Relaxed point defects in TaPt5Zn (P4/mmm)

Each is one defect in a periodic cell, named by the atoms that it adds and removes. Nearby atoms may have rearranged, and its site needn't be the most stable one. Unless it was free, the lattice is the bulk crystal's, which may come from another functional.

One Pt vacancy (Pt39Ta8Zn8), relaxed in PBEsol:
55
Lattice="0 -7.9047 7.0245 -7.9047 0 7.0245 -15.8093 -15.8093 14.0491" pbc="T T T"
Zn -1.976 -1.976 3.512
Pt -1.968 -3.956 5.115
Pt -3.956 -1.968 5.115
Pt -5.929 -5.929 7.025
Pt -7.901 -9.889 8.934
Pt -3.956 -9.889 8.934
Pt -9.889 -7.901 8.934
Pt -5.929 -7.904 8.927
Pt -7.904 -5.929 8.927
Pt -9.889 -3.956 8.934
Zn -9.881 -9.881 10.537
Zn -5.929 -9.881 10.537
Zn -9.881 -5.929 10.537
Pt -9.889 -11.861 12.14
Pt -5.929 -11.858 12.147
Pt -11.861 -9.889 12.14
Pt -7.901 -9.873 12.14
Pt -9.873 -7.901 12.14
Pt -11.858 -5.929 12.147
Pt -5.929 -7.862 12.198
Pt -7.862 -5.929 12.198
Ta -15.788 -15.788 14.049
Ta -11.878 -15.788 14.049
Pt -9.89 -13.833 14.049
Ta -15.788 -11.878 14.049
Ta -11.878 -11.878 14.049
Ta -7.907 -11.854 14.049
Pt -13.833 -9.89 14.049
Pt -9.881 -9.881 14.049
Ta -11.854 -7.907 14.049
Pt -13.833 -15.766 15.9
Pt -15.766 -13.833 15.9
Pt -11.9 -13.833 15.9
Pt -13.833 -11.9 15.9
Pt -15.806 -17.778 15.958
Pt -11.861 -17.778 15.958
Pt -17.778 -15.806 15.958
Pt -17.778 -11.861 15.958
Zn -13.833 -17.786 17.561
Zn -17.786 -13.833 17.561
Zn -13.833 -13.833 17.554
Pt -13.833 -19.805 19.222
Pt -15.806 -17.793 19.164
Pt -17.793 -15.806 19.164
Pt -13.833 -15.809 19.171
Pt -19.805 -13.833 19.222
Pt -15.809 -13.833 19.171
Pt -17.776 -21.738 21.074
Ta -19.759 -19.759 21.074
Pt -21.738 -17.776 21.074
Pt -17.786 -17.786 21.074
Ta -15.812 -15.812 21.074
Pt -19.762 -21.738 22.976
Pt -21.738 -19.762 22.976
Zn -21.738 -21.738 24.593
